Relaxed point defects in LiNb3O8 (P21/c)

Each is one defect in a periodic cell, named by the atoms that it adds and removes. Nearby atoms may have rearranged, and its site needn't be the most stable one. Unless it was free, the lattice is the bulk crystal's, which may come from another functional.

Mg in place of one Nb atom (Li8MgNb23O64, charge -3), loosely relaxed in r2SCAN:
96
Lattice="7.4916 -5.0249 0.0025 7.4916 5.0249 0.0025 2.9267 0 14.6363" pbc="T T T"
O 2.472 -0.497 0.573
O 9.945 -0.472 0.565
O 6.179 -2.154 0.681
O 6.196 2.892 0.667
Nb 5.323 1.266 1.102
Nb 12.669 1.289 1.132
Li 8.927 -3.823 1.274
Li 9.006 1.245 1.25
O 7.118 0.33 1.409
O 14.565 0.34 1.438
O 3.586 2.112 1.414
O 11.035 2.149 1.431
O 8.588 -2.052 2.273
O 4.762 -0.384 2.254
O 12.212 -0.391 2.268
O 8.578 2.951 2.274
Nb 6.895 -1.295 2.408
Nb 6.919 3.772 2.429
Nb 10.55 -1.386 2.535
Nb 2.98 -1.119 2.576
O 5.829 -2.924 3.129
O 9.58 0.347 3.145
O 2.064 0.368 3.091
O 5.871 2.098 3.107
O 6.87 -0.418 4.147
O 10.671 -2.111 4.176
O 14.349 -0.422 4.2
O 10.609 2.882 4.176
Nb 9.689 1.205 4.808
Mg 9.706 -3.778 4.932
Nb 5.758 1.227 4.94
O 4.133 0.431 5.003
O 11.64 0.514 5.042
Nb 13.358 1.305 4.975
O 8.011 2.131 5.044
O 7.866 -2.868 5.072
O 5.551 -2.117 5.917
O 9.164 -0.363 5.885
O 5.59 2.849 5.873
O 9.13 4.603 5.945
Li 11.257 -1.316 6.042
Li 3.671 -1.205 6.059
Nb 7.49 -1.313 6.17
Nb 7.512 3.808 6.191
O 6.536 0.354 6.591
O 13.985 0.368 6.659
O 10.25 2.028 6.747
O 10.227 -2.952 6.774
O 7.656 -2.006 7.927
O 7.648 3.007 7.933
O 3.885 -0.389 8.004
O 11.383 -0.397 8.002
Nb 10.479 -3.758 8.356
Nb 10.5 1.242 8.38
Li 6.674 1.269 8.395
Li 14.173 1.28 8.47
O 8.763 -4.63 8.793
O 12.301 -2.884 8.767
O 8.78 0.391 8.775
O 12.302 2.143 8.771
O 9.94 -2.13 9.602
O 13.762 -0.456 9.613
O 6.276 -0.447 9.6
O 9.942 2.886 9.595
Nb 12.105 -1.253 9.724
Nb 4.611 -1.231 9.71
Nb 8.254 3.794 9.725
Nb 8.252 -1.222 9.758
O 7.309 -2.864 10.504
O 3.569 0.381 10.488
O 11.055 0.384 10.472
O 7.304 2.156 10.508
O 12.056 -2.131 11.491
O 8.314 -0.352 11.453
O 15.797 -0.364 11.453
O 12.055 2.901 11.484
Nb 11.012 -3.763 12.244
Nb 7.369 1.296 12.193
Nb 11.011 1.27 12.227
Nb 14.867 1.26 12.188
O 9.348 -2.976 12.358
O 5.688 0.376 12.372
O 13.166 0.377 12.357
O 9.347 2.059 12.353
O 6.851 -2.127 13.167
O 14.342 -2.122 13.188
O 3.331 -0.373 13.202
O 10.811 -0.367 13.189
Li 8.942 -1.244 13.491
Li 8.945 3.811 13.494
Nb 5.147 -1.281 13.571
Nb 12.619 -1.265 13.582
O 11.737 -2.908 13.97
O 7.988 0.502 14.034
O 15.441 0.511 14.037
O 11.736 2.113 13.955

Mg in place of one Nb atom (Li8MgNb23O64, charge -1), loosely relaxed in r2SCAN:
96
Lattice="7.4916 -5.0249 0.0025 7.4916 5.0249 0.0025 2.9267 0 14.6363" pbc="T T T"
O 2.43 -0.474 0.593
O 9.951 -0.511 0.616
O 6.142 -2.156 0.67
O 6.152 2.89 0.683
Nb 5.3 1.245 1.037
Nb 12.74 1.244 1.085
Li 8.931 -3.789 1.177
Li 8.935 1.201 1.173
O 7.06 0.327 1.427
O 14.563 0.348 1.44
O 3.566 2.101 1.478
O 11.024 2.11 1.457
O 4.704 -0.395 2.244
O 8.556 2.97 2.237
O 8.564 -2.077 2.278
O 12.198 -0.392 2.3
Nb 3.026 -1.282 2.422
Nb 6.873 -1.328 2.409
Nb 6.897 3.762 2.429
Nb 10.534 -1.347 2.473
O 5.804 -2.941 3.134
O 5.825 2.1 3.138
O 2.103 0.338 3.199
O 9.545 0.311 3.247
O 6.795 -0.456 4.122
O 10.578 2.872 4.141
O 10.593 -2.147 4.193
O 14.295 -0.427 4.174
Nb 5.883 1.198 4.844
Nb 9.647 1.288 4.848
Nb 9.613 -3.795 4.893
Nb 13.194 1.23 4.943
O 8 2.294 4.893
O 7.931 -3.02 5.004
O 11.507 0.382 5.121
O 4.221 0.465 5.105
O 5.455 -2.238 5.866
O 5.678 2.769 5.949
O 9.176 4.651 5.928
Mg 7.268 -1.521 6.136
O 8.477 0.063 6.056
Li 11.467 -1.383 6.21
Li 3.738 -1.257 6.155
Nb 7.443 3.766 6.237
O 7.115 0.493 6.504
O 13.986 0.349 6.618
O 10.254 -2.947 6.729
O 10.238 2.038 6.747
O 7.707 3.042 7.924
O 7.656 -2.074 7.97
O 11.404 -0.364 8.002
O 3.934 -0.347 8.004
Nb 10.509 -3.755 8.392
Nb 10.535 1.277 8.417
Li 14.15 1.289 8.483
Li 6.804 1.34 8.592
O 12.331 -2.857 8.744
O 8.804 -4.623 8.782
O 8.831 0.418 8.826
O 12.317 2.189 8.777
Nb 8.24 -1.299 9.528
O 9.996 -2.127 9.601
O 6.284 -0.392 9.605
O 13.796 -0.442 9.604
O 9.962 2.923 9.611
Nb 12.13 -1.241 9.742
Nb 4.641 -1.203 9.761
Nb 8.287 3.842 9.811
O 7.29 -2.847 10.528
O 3.571 0.415 10.47
O 11.098 0.407 10.466
O 7.303 2.181 10.464
O 8.289 -0.376 11.445
O 12.084 -2.11 11.502
O 15.829 -0.337 11.494
O 12.075 2.92 11.512
Nb 7.415 1.166 12.071
Nb 11.003 1.243 12.244
Nb 14.855 1.335 12.187
Nb 11.013 -3.737 12.254
O 9.336 2.045 12.344
O 9.334 -2.973 12.379
O 5.66 0.377 12.363
O 13.19 0.377 12.383
O 14.356 -2.161 13.203
O 6.839 -2.125 13.233
O 3.307 -0.355 13.2
O 10.831 -0.364 13.199
Li 8.969 -1.234 13.417
Li 8.912 3.768 13.426
Nb 5.113 -1.259 13.549
Nb 12.718 -1.294 13.556
O 11.73 -2.891 13.958
O 7.955 0.479 14.016
O 11.722 2.134 13.96
O 15.439 0.469 14.058

Mg in place of one Nb atom (Li8MgNb23O64, charge +1, atomic moments summing to 1.7 μB), loosely relaxed in r2SCAN:
96
Lattice="7.4916 -5.0249 0.0025 7.4916 5.0249 0.0025 2.9267 0 14.6363" pbc="T T T"
O 2.452 -0.472 0.584
O 9.961 -0.481 0.601
O 6.159 2.876 0.6
O 6.188 -2.077 0.719
Nb 5.191 1.212 1.013
Li 8.931 1.215 1.117
Nb 12.783 1.313 1.053
Li 9.01 -3.743 1.162
O 7.048 0.414 1.441
O 14.627 0.413 1.421
O 11.058 2.122 1.439
O 3.547 2.154 1.411
O 8.57 2.95 2.239
Nb 6.908 3.74 2.17
O 8.583 -1.994 2.302
O 4.709 -0.337 2.279
O 12.265 -0.338 2.256
Nb 6.925 -1.208 2.439
Nb 3.051 -1.345 2.455
Nb 10.562 -1.244 2.454
O 2.068 0.354 3.099
O 5.745 2.195 3.058
O 5.872 -2.823 3.204
O 9.638 0.372 3.186
O 10.625 -2.159 4.131
O 14.322 -0.53 4.1
O 6.849 -0.281 4.189
O 10.601 2.947 4.159
Nb 5.829 1.311 4.687
Nb 9.704 -3.863 4.765
Nb 13.531 1.044 4.764
Nb 9.693 1.181 4.922
O 7.968 -3.018 4.993
O 11.752 0.633 5.025
O 4.169 0.507 5.084
O 7.917 2.039 5.108
O 9.128 4.62 5.829
O 9.409 -0.297 5.939
O 5.411 -1.98 6.04
O 5.674 2.748 5.963
Li 3.443 -1.162 6.155
Li 11.36 -1.216 6.19
Nb 7.462 3.694 6.301
Mg 8.409 -1.797 6.429
O 6.115 -1.114 6.594
O 14.055 0.361 6.594
O 10.093 -2.923 6.738
O 10.246 2.135 6.74
O 3.879 -0.32 7.985
O 11.413 -0.326 8.014
O 7.692 2.985 7.964
O 7.605 -2.106 8.089
Nb 10.5 -3.729 8.409
Nb 10.481 1.29 8.391
Li 14.105 1.294 8.54
O 12.284 -2.821 8.742
O 8.76 0.409 8.736
O 12.274 2.208 8.748
O 8.779 -4.619 8.775
Li 6.661 1.415 8.818
O 9.955 -2.096 9.615
O 6.242 -0.377 9.603
O 13.798 -0.437 9.614
O 9.934 2.917 9.61
Nb 8.234 -1.228 9.674
Nb 4.603 -1.207 9.764
Nb 12.11 -1.187 9.762
Nb 8.292 3.892 9.847
O 7.246 -2.832 10.546
O 3.529 0.427 10.452
O 11.054 0.425 10.46
O 7.275 2.218 10.482
O 12.064 -2.099 11.496
O 8.274 -0.34 11.453
O 15.837 -0.322 11.531
O 12.054 2.926 11.501
Nb 7.355 1.253 12.097
Nb 10.984 -3.726 12.24
Nb 10.984 1.276 12.25
Nb 14.826 1.363 12.198
O 5.645 0.394 12.347
O 9.309 2.049 12.35
O 9.317 -2.943 12.37
O 13.176 0.382 12.376
O 6.838 -2.112 13.247
O 14.347 -2.148 13.204
O 3.299 -0.335 13.203
O 10.823 -0.345 13.208
Li 8.983 -1.211 13.409
Li 8.89 3.791 13.358
Nb 12.672 -1.27 13.553
Nb 5.109 -1.229 13.554
O 11.719 -2.875 13.949
O 7.919 0.448 14.006
O 11.714 2.154 13.955
O 15.464 0.503 14.07

Mg in place of one Nb atom (Li8MgNb23O64, charge +3, atomic moments summing to 1.7 μB), loosely relaxed in r2SCAN:
96
Lattice="7.4916 -5.0249 0.0025 7.4916 5.0249 0.0025 2.9267 0 14.6363" pbc="T T T"
O 7.282 0.434 0.086
O 6.245 -2.172 0.645
O 2.507 -0.512 0.638
O 9.982 -0.535 0.672
O 6.099 2.769 0.755
Li 8.926 -3.976 1.066
Li 9.333 1.329 1.145
Nb 12.928 1.282 1.065
Nb 4.905 1.334 1.163
O 7.58 0.016 1.298
O 14.627 0.209 1.421
O 10.762 -2.852 1.464
O 11.137 2.082 1.518
O 4.737 -0.354 2.266
O 8.635 2.875 2.27
O 12.327 -0.45 2.363
Nb 6.94 3.612 2.415
Nb 3.062 -1.369 2.495
Mg 6.455 -1.308 2.485
Nb 10.628 -1.093 2.541
O 5.914 -3.068 3.117
O 5.875 1.944 3.118
O 2.062 0.3 3.166
O 9.459 0.306 3.199
O 10.514 -2.195 4.059
O 14.363 -0.485 4.178
O 10.631 2.841 4.195
O 6.842 -0.51 4.262
Nb 13.32 1.156 4.826
Nb 9.634 -3.872 4.851
Nb 9.645 1.219 4.929
O 7.987 -2.922 5.043
O 4.118 0.45 5.047
O 11.621 0.42 4.986
Nb 5.788 1.211 4.994
O 7.965 2.101 5.068
O 5.654 -2.082 5.744
O 9.175 -0.398 5.915
O 5.601 2.855 5.898
O 9.135 4.602 5.899
Li 3.73 -1.289 6.116
Li 11.266 -1.268 6.206
Nb 7.48 -1.283 6.272
Nb 7.413 3.775 6.291
O 14.009 0.383 6.631
O 10.248 -2.997 6.722
O 6.549 0.346 6.671
O 10.265 1.991 6.742
O 7.663 -2.06 7.956
O 3.903 -0.364 7.986
O 7.665 2.991 7.953
O 11.407 -0.385 8.095
Nb 10.477 -3.741 8.394
Nb 10.486 1.244 8.434
Li 6.689 1.273 8.517
Li 14.123 1.259 8.519
O 8.79 -4.647 8.782
O 12.308 -2.886 8.816
O 8.797 0.35 8.825
O 12.29 2.152 8.794
O 9.952 -2.157 9.628
Nb 4.631 -1.173 9.64
O 6.318 -0.452 9.613
O 9.945 2.864 9.641
O 13.794 -0.467 9.661
Nb 8.264 -1.265 9.805
Nb 12.141 -1.267 9.78
Nb 8.286 3.827 9.801
O 7.288 -2.896 10.541
O 3.569 0.393 10.482
O 11.055 0.354 10.575
O 7.305 2.16 10.552
O 8.349 -0.413 11.532
O 15.823 -0.394 11.516
O 12.069 2.963 11.488
O 12.026 -2.038 11.632
Nb 10.999 -3.761 12.245
Nb 7.442 1.212 12.153
Nb 14.851 1.237 12.215
Nb 11.133 1.435 12.159
O 9.319 -3.012 12.375
O 5.706 0.394 12.356
O 9.391 1.972 12.436
O 13.1 0.334 12.457
O 6.869 -2.158 13.203
O 3.369 -0.35 13.244
O 6.963 2.854 13.294
Li 8.735 -1.359 13.477
Li 8.991 3.753 13.54
Nb 12.803 -1.381 13.61
Nb 5.205 -1.213 13.579
O 10.702 -0.319 13.585
O 11.823 2.151 13.943
O 11.764 -2.911 13.992
O 7.809 0.465 14.148
O 15.442 0.453 14.067

Mg in place of one Nb atom (Li8MgNb23O64, charge -2, atomic moments summing to 0.8 μB), loosely relaxed in r2SCAN:
96
Lattice="7.4916 -5.0249 0.0025 7.4916 5.0249 0.0025 2.9267 0 14.6363" pbc="T T T"
O 2.434 -0.486 0.604
O 9.965 -0.507 0.592
O 6.175 -2.12 0.672
O 6.166 2.891 0.671
Nb 5.279 1.263 1.058
Nb 12.787 1.279 1.084
Li 8.973 -3.795 1.228
Li 8.964 1.211 1.211
O 7.077 0.355 1.417
O 14.584 0.361 1.428
O 3.56 2.122 1.443
O 11.059 2.124 1.447
O 8.57 -2.051 2.282
O 4.726 -0.376 2.273
O 12.23 -0.381 2.278
O 8.574 2.965 2.298
Nb 6.9 -1.261 2.435
Nb 6.908 3.766 2.428
Nb 3.059 -1.335 2.526
Nb 10.551 -1.295 2.468
O 5.848 -2.893 3.13
O 5.846 2.128 3.114
O 2.102 0.345 3.176
O 9.587 0.338 3.157
O 10.625 -2.18 4.145
O 6.864 -0.37 4.159
O 14.354 -0.422 4.165
O 10.613 2.868 4.175
Nb 9.605 -3.801 4.864
Nb 9.64 1.063 4.939
Nb 5.799 1.252 4.863
O 7.946 -2.975 5.003
O 11.626 0.478 5.044
Nb 13.296 1.337 4.969
O 4.171 0.433 5.072
O 7.938 2.06 5.126
O 5.593 2.893 5.841
O 5.546 -2.14 5.887
O 9.211 -0.42 5.899
O 9.128 4.628 5.88
Li 3.731 -1.301 6.107
Mg 7.419 -1.304 6.098
Li 11.223 -1.271 6.109
Nb 7.409 3.764 6.229
O 14.012 0.375 6.639
O 10.262 -3.019 6.715
O 6.562 0.476 6.674
O 10.242 2.05 6.749
O 7.653 -2.045 7.94
O 7.646 3.031 7.924
O 3.921 -0.364 8.006
O 11.402 -0.361 8.007
Nb 10.493 -3.771 8.394
Nb 10.51 1.273 8.405
Li 14.138 1.303 8.432
Li 6.67 1.308 8.522
O 8.789 -4.638 8.772
O 12.309 -2.859 8.754
O 8.794 0.423 8.782
O 12.303 2.179 8.775
Nb 8.221 -1.297 9.509
O 9.979 -2.127 9.587
O 6.267 -0.408 9.627
O 13.777 -0.438 9.607
O 9.939 2.914 9.603
Nb 12.11 -1.233 9.735
Nb 4.62 -1.22 9.761
Nb 8.255 3.826 9.809
O 7.297 -2.848 10.517
O 3.561 0.407 10.474
O 11.073 0.405 10.47
O 7.293 2.181 10.486
O 8.298 -0.368 11.436
O 12.071 -2.112 11.498
O 15.817 -0.335 11.48
O 12.06 2.908 11.506
Nb 7.415 1.153 12.087
Nb 14.852 1.348 12.193
Nb 11.014 -3.742 12.256
Nb 11.001 1.25 12.252
O 9.338 -2.968 12.373
O 5.657 0.377 12.373
O 13.191 0.382 12.376
O 9.337 2.052 12.352
O 6.836 -2.113 13.218
O 14.36 -2.149 13.192
O 3.304 -0.359 13.203
O 10.831 -0.366 13.198
Li 8.99 -1.225 13.444
Li 8.888 3.76 13.439
Nb 12.717 -1.297 13.546
Nb 5.107 -1.249 13.587
O 11.732 -2.895 13.957
O 7.955 0.487 14.023
O 11.727 2.126 13.971
O 15.455 0.497 14.053

Mg in place of one Nb atom (Li8MgNb23O64, atomic moments summing to 0.8 μB), loosely relaxed in r2SCAN:
96
Lattice="7.4916 -5.0249 0.0025 7.4916 5.0249 0.0025 2.9267 0 14.6363" pbc="T T T"
O 10.125 -0.411 0.537
O 2.475 -0.479 0.577
O 6.133 -2.123 0.661
O 6.136 2.775 0.704
Li 8.916 -3.909 1.048
Li 9.185 1.3 1.111
Nb 12.851 1.324 1.058
Nb 4.927 1.352 1.125
O 10.775 -2.839 1.377
O 14.593 0.286 1.407
O 11.063 2.141 1.456
O 7.758 -0.183 1.595
O 8.295 -1.33 2.061
O 12.269 -0.472 2.293
O 4.689 -0.32 2.254
O 8.582 2.932 2.251
Nb 6.887 3.696 2.395
Nb 3.005 -1.348 2.489
Nb 10.529 -1.092 2.494
Mg 6.371 -1.315 2.608
O 5.767 -3.076 3.148
O 2.026 0.35 3.13
O 5.834 1.999 3.057
O 9.68 0.495 3.197
O 10.471 -2.169 4.02
O 14.325 -0.461 4.155
O 10.622 2.894 4.181
O 6.803 -0.38 4.289
Nb 9.587 -3.867 4.847
Nb 5.789 1.163 4.883
Nb 13.271 1.199 4.9
O 7.934 -2.907 5.011
O 4.084 0.464 5.007
Nb 9.639 1.211 4.986
O 7.966 2.123 5.039
O 11.61 0.407 5.09
O 5.579 -2.196 5.899
O 9.113 -0.397 5.88
O 5.609 2.849 5.861
O 9.097 4.615 5.853
Li 3.737 -1.279 6.139
Li 11.259 -1.3 6.165
Nb 7.331 -1.24 6.225
Nb 7.354 3.735 6.27
O 10.241 -3.006 6.694
O 6.481 0.387 6.696
O 14.023 0.356 6.657
O 10.247 2.04 6.754
O 7.661 -1.994 7.913
O 7.67 2.982 7.936
O 3.894 -0.381 8
O 11.392 -0.378 8.019
Nb 10.506 -3.762 8.366
Nb 10.503 1.245 8.437
Li 6.677 1.279 8.527
Li 14.172 1.297 8.504
O 12.302 -2.863 8.75
O 8.789 -4.635 8.757
O 8.792 0.392 8.791
O 12.302 2.16 8.773
O 9.952 -2.135 9.587
O 6.296 -0.453 9.623
O 13.794 -0.459 9.604
O 9.948 2.892 9.618
Nb 4.627 -1.229 9.737
Nb 12.13 -1.24 9.739
Nb 8.267 -1.231 9.781
Nb 8.282 3.84 9.781
O 7.316 -2.874 10.492
O 3.575 0.403 10.461
O 11.069 0.393 10.478
O 7.306 2.162 10.504
O 12.083 -2.11 11.502
O 8.35 -0.361 11.481
O 15.841 -0.355 11.473
O 12.065 2.91 11.501
Nb 11.016 -3.74 12.224
Nb 7.399 1.289 12.162
Nb 14.877 1.303 12.201
O 9.358 -2.951 12.337
Nb 11.023 1.269 12.252
O 5.705 0.388 12.363
O 13.195 0.37 12.352
O 9.352 2.042 12.379
O 6.862 -2.119 13.183
O 14.377 -2.145 13.215
O 3.345 -0.34 13.206
O 10.855 -0.342 13.253
Nb 5.152 -1.248 13.549
Li 8.979 -1.213 13.505
Li 8.965 3.783 13.486
Nb 12.677 -1.26 13.564
O 11.734 -2.869 13.957
O 15.497 0.503 14.021
O 11.755 2.139 13.96
O 7.959 0.5 14.115

Mg in place of one Nb atom (Li8MgNb23O64, charge +2, atomic moments summing to 0.9 μB), loosely relaxed in r2SCAN:
96
Lattice="7.4916 -5.0249 0.0025 7.4916 5.0249 0.0025 2.9267 0 14.6363" pbc="T T T"
O 6.082 -2.15 0.359
Mg 7.701 -1.16 0.524
O 2.464 -0.524 0.621
O 9.71 -0.585 0.66
O 6.097 2.94 0.781
Nb 12.851 1.326 0.967
Li 9.039 -3.904 1.189
Nb 5.424 1.135 1.169
Li 8.912 1.295 1.286
O 14.586 0.376 1.401
O 7.1 0.451 1.381
O 10.968 -2.826 1.525
O 11.127 2.089 1.561
O 8.138 -2.198 2.302
O 12.253 -0.321 2.35
O 8.564 2.988 2.303
Nb 10.639 -1.239 2.416
O 4.615 -0.282 2.38
Nb 6.896 3.773 2.38
Nb 3.08 -1.324 2.461
O 6.083 -2.848 3.104
O 7.104 -1.901 3.109
O 9.462 0.333 3.207
O 2.013 0.367 3.19
O 5.859 2.127 3.217
O 10.518 -2.12 4.154
O 14.335 -0.391 4.231
O 10.578 2.887 4.212
Nb 9.74 -3.801 4.813
Nb 9.636 1.243 4.821
O 11.594 0.499 5.035
Nb 5.72 1.482 5.031
O 7.988 -2.951 5.149
O 4.109 0.506 5.089
Nb 13.328 1.13 5.099
O 7.898 2.156 5.09
O 5.685 -2.115 5.77
O 9.119 -0.388 5.86
O 12.994 -2.045 6.024
O 9.165 4.652 5.964
Li 3.817 -1.265 6.137
Li 11.096 -1.214 6.22
Nb 7.532 -1.384 6.308
O 6.57 0.278 6.306
Nb 7.55 3.779 6.29
O 13.986 0.375 6.732
O 10.209 -2.96 6.793
O 10.216 2.017 6.75
O 7.674 2.993 7.949
O 7.65 -2.038 8.006
O 3.916 -0.355 8.045
O 11.372 -0.35 8.049
Nb 10.487 -3.763 8.428
Nb 10.498 1.306 8.425
Li 14.151 1.296 8.644
Li 6.686 1.358 8.743
O 8.773 -4.635 8.811
O 12.297 -2.851 8.82
O 8.751 0.397 8.78
O 12.287 2.186 8.786
O 9.944 -2.119 9.647
O 13.784 -0.451 9.638
O 9.939 2.905 9.637
Nb 12.108 -1.204 9.742
O 6.297 -0.431 9.665
Nb 4.625 -1.206 9.785
Nb 8.298 -1.167 9.801
Nb 8.274 3.834 9.842
O 7.275 -2.842 10.475
O 3.573 0.426 10.527
O 11.025 0.393 10.511
O 7.301 2.169 10.55
O 8.35 -0.358 11.531
O 15.806 -0.348 11.521
O 12.023 2.931 11.542
O 12.114 -2.059 11.582
Nb 14.866 1.349 12.147
Nb 7.386 1.238 12.207
Nb 11.018 -3.704 12.281
O 9.308 -2.976 12.336
O 13.147 0.4 12.349
Nb 10.98 1.261 12.274
O 5.663 0.43 12.407
O 9.337 2.07 12.404
O 6.821 -2.115 13.167
O 14.443 -2.122 13.262
Li 8.677 -1.234 13.28
O 3.322 -0.286 13.273
O 10.805 -0.338 13.3
Nb 12.829 -1.232 13.453
Li 8.944 3.774 13.519
Nb 5.094 -1.264 13.58
O 11.686 -2.739 14.016
O 15.315 0.438 14.045
O 11.732 2.136 14.002
O 7.92 0.504 14.078
